Relaxed surfaces of WMo3Te8 (R3m)

Miller indices refer to the conventional cell with roughly a = 7.1 Å, c = 21.3 Å. A slab's termination, or an adsorbate's site, needn't be the most stable one. Unless it was free, the lattice is the bulk crystal's, which may come from another functional.

A (0001) slab (6 Mo, 16 Te and 2 W atoms), relaxed in r2SCAN+rVV10 with the first 8 atoms held:
24
Lattice="7.0929 0 0 -3.5464 6.1426 0 0 0 25.4509" pbc="T T F"
Te 0 0 10.96
Te 3.546 0.001 10.958
Te 1.775 3.071 10.958
Te 5.318 3.071 10.958
Te 1.772 1.023 14.495
Te 5.321 1.023 14.495
Te 0 4.095 14.491
Te 3.546 4.096 14.495
Te 0 0 7.37
Te 3.546 0.001 7.374
Te 1.774 3.071 7.374
Te 5.319 3.071 7.374
Mo 1.77 1.022 9.164
Mo 5.323 1.022 9.164
W 0 4.095 9.165
Mo 3.546 4.099 9.164
W 3.546 2.048 16.286
Mo 0 2.052 16.286
Mo -1.77 5.117 16.286
Mo 1.77 5.117 16.286
Te 1.772 1.023 18.078
Te 5.321 1.023 18.078
Te 0 4.095 18.081
Te 3.546 4.096 18.078

A (11-20) slab (12 Mo, 32 Te and 4 W atoms), relaxed in r2SCAN+rVV10 with the first 18 atoms held:
48
Lattice="8.2144 0 0 2.09 10.6498 0 0 0 28.9333" pbc="T T F"
W 0 0 12.693
Te 4.618 2.655 12.693
Te 7.73 4.445 12.693
Mo 5.155 5.321 12.693
Te 9.774 7.981 12.693
Te 4.666 9.768 12.693
Te 1.044 1.782 14.468
Mo 6.682 2.664 14.463
Te 3.089 5.32 14.466
Te 6.196 7.107 14.465
Mo 3.62 7.989 14.47
Te 8.242 10.645 14.468
Te 4.621 2.656 16.24
Te 7.728 4.443 16.24
W 5.153 5.325 16.24
Te 9.77 7.98 16.24
Te 4.667 9.77 16.24
Mo 2.092 10.646 16.24
Te 0.657 1.39 7.191
Te 6.55 0.014 7.329
Te 2.798 8.046 8.388
Te 4.159 2.869 8.543
Te 7.716 4.859 8.625
Mo 6.774 2.387 8.716
Te 4.804 9.728 9.034
Mo 2.206 10.554 9.52
W 5.628 4.311 10.305
Te 6.108 7.025 10.797
Te 3.091 5.379 10.86
Te 8.146 10.268 10.942
Te 1.334 1.794 10.96
Mo 6.923 2.116 11.039
Mo 3.573 8.129 10.994
Mo 6.636 2.804 17.94
Mo 3.861 7.441 17.894
Te 2.994 4.943 17.991
Te 6.486 7.119 17.974
Te 6.153 0.054 18.074
Te 0.956 1.7 18.136
W 2.566 9.636 18.628
Mo 5.268 5.229 19.414
Te 7.866 4.403 19.9
Mo 3.712 7.712 20.217
Te 4.654 10.183 20.308
Te 9.311 8.194 20.39
Te 5.86 2.722 20.546
Te 3.488 5.339 21.604
Te 5.809 6.715 21.743

A (01-18) slab (15 Mo, 40 Te and 5 W atoms), relaxed in r2SCAN+rVV10 with the first 26 atoms held:
60
Lattice="7.0929 0 0 0 17.8612 0 0 0 29.0506" pbc="T T F"
Te 0 8.718 12.268
Te 3.546 8.721 12.271
W 0 13.189 12.281
Mo 3.546 13.193 12.279
Te 0 15.783 13.108
Te 3.546 15.783 13.111
Te 1.772 5.902 13.496
Te 5.321 5.902 13.496
Mo 1.769 10.37 13.506
Mo 5.323 10.37 13.506
Te 1.775 12.964 14.334
Te 5.318 12.964 14.334
Te 0 3.087 14.72
Te 3.546 3.085 14.717
Mo 0 7.56 14.728
W 3.546 7.556 14.73
Te 0 10.149 15.56
Te 3.546 10.15 15.557
Te 1.774 0.269 15.945
Te 5.319 0.269 15.945
Mo 1.777 4.737 15.955
Mo 5.316 4.737 15.955
Te 1.772 7.331 16.783
Te 5.321 7.331 16.783
W 0 1.923 17.179
Mo 3.546 1.926 17.177
Te 3.546 3.359 6.696
Te 0 2.198 7.442
Te 1.795 17.173 8.547
Te 5.298 17.173 8.547
Mo 2.249 2.974 8.977
Mo 4.844 2.974 8.977
Te 0 14.367 9.823
Te 3.546 14.351 9.825
Mo 0 0.865 9.883
W 3.546 0.92 9.864
Te 3.546 4.954 10.185
Te 0 3.558 10.587
Te 1.774 11.536 11.046
Te 5.319 11.536 11.046
Mo 1.791 16.011 11.057
Mo 5.302 16.011 11.057
Te 1.793 0.776 11.93
Te 5.3 0.776 11.93
Te 0 15.353 17.041
Te 3.546 15.285 17.095
Te 0 4.513 18.008
Te 3.546 4.513 18.012
Mo 1.778 16.929 18.383
Mo 5.315 16.929 18.383
Te 1.769 12.383 18.488
Te 5.324 12.383 18.488
Te 1.772 1.665 19.228
Te 5.321 1.665 19.228
Mo 0 14.142 19.412
W 3.546 14.212 19.571
Te 0 16.651 20.444
Te 3.546 16.752 20.45
Te 1.772 13.649 21.481
Te 5.321 13.649 21.481

A (10-17) slab (12 Mo, 32 Te and 4 W atoms), relaxed in r2SCAN+rVV10 with the first 22 atoms held:
48
Lattice="7.0929 0 0 -3.5464 16.0042 0 0 0 27.5177" pbc="T T F"
Te -1.775 12.219 11.472
Te 1.775 12.219 11.472
Te 1.772 5.123 11.948
Te 5.321 5.123 11.948
W 0 10.503 12.622
Mo 3.546 10.499 12.62
Te 0 14.97 12.836
Te 3.546 14.967 12.838
Te 0 7.872 13.314
Te 3.546 7.871 13.318
Mo -1.769 13.256 13.99
Mo 1.769 13.256 13.99
Te 1.775 1.715 14.205
Te 5.318 1.715 14.205
Te -1.774 10.624 14.682
Te 1.774 10.624 14.682
W 0 0 15.355
Mo 0 16 15.353
Te 0 4.466 15.569
Te 3.546 4.464 15.571
Te 3.546 13.373 16.047
Te 0 13.372 16.051
Te 3.546 4.096 7.544
Te 0 3.529 7.88
Te 1.693 7.015 8.61
Te 5.4 7.015 8.61
Mo 2.136 3.285 9.657
Mo 4.957 3.285 9.657
W 3.546 5.492 9.846
Mo 0 5.276 9.92
Te 3.546 1.068 10.035
Te 0 9.545 10.108
Te 3.546 9.535 10.104
Te 0 2.278 10.95
Mo 1.774 7.813 11.219
Mo 5.319 7.813 11.219
Mo 1.768 2.752 16.742
Mo 5.324 2.752 16.742
Te 1.773 7.203 17.006
Te 5.32 7.203 17.006
Te 1.774 0.116 17.417
Te 5.319 0.116 17.417
Mo 0 5.418 18.072
W 3.546 5.416 18.076
Te 0 2.831 18.825
Te 3.546 2.826 18.82
Te 1.773 5.777 20.077
Te 5.32 5.777 20.077

A (10-17) slab (12 Mo, 32 Te and 4 W atoms), relaxed in r2SCAN+rVV10 with the first 22 atoms held:
48
Lattice="7.0929 0 0 -3.5464 16.0042 0 0 0 27.5177" pbc="T T F"
Te -1.775 12.219 11.472
Te 1.775 12.219 11.472
Te 1.772 5.123 11.948
Te 5.321 5.123 11.948
W 0 10.503 12.622
Mo 3.546 10.499 12.62
Te 0 14.97 12.836
Te 3.546 14.967 12.838
Te 0 7.872 13.314
Te 3.546 7.871 13.318
Mo -1.769 13.256 13.99
Mo 1.769 13.256 13.99
Te 1.775 1.715 14.205
Te 5.318 1.715 14.205
Te -1.774 10.624 14.682
Te 1.774 10.624 14.682
W 0 0 15.355
Mo 0 16 15.353
Te 0 4.466 15.569
Te 3.546 4.464 15.571
Te 3.546 13.373 16.047
Te 0 13.372 16.051
Te 3.546 4.122 7.487
Te 0 3.643 7.775
Te 1.682 7.076 8.589
Te 5.411 7.076 8.589
Mo 2.071 3.46 9.62
Mo 5.022 3.46 9.62
W 3.546 5.575 9.826
Mo 0 5.3 9.901
Te 3.546 9.547 10.104
Te 0 9.567 10.109
Te 3.546 1.675 10.838
Te 0 2.259 10.919
Mo 1.768 7.828 11.22
Mo 5.325 7.828 11.22
Mo 1.771 2.755 16.747
Mo 5.322 2.755 16.747
Te 1.773 7.198 17.019
Te 5.32 7.198 17.019
Te 1.774 0.113 17.416
Te 5.318 0.113 17.416
Mo 0 5.409 18.074
W 3.546 5.408 18.077
Te 0 2.822 18.828
Te 3.546 2.82 18.825
Te 1.773 5.819 20.063
Te 5.32 5.819 20.063
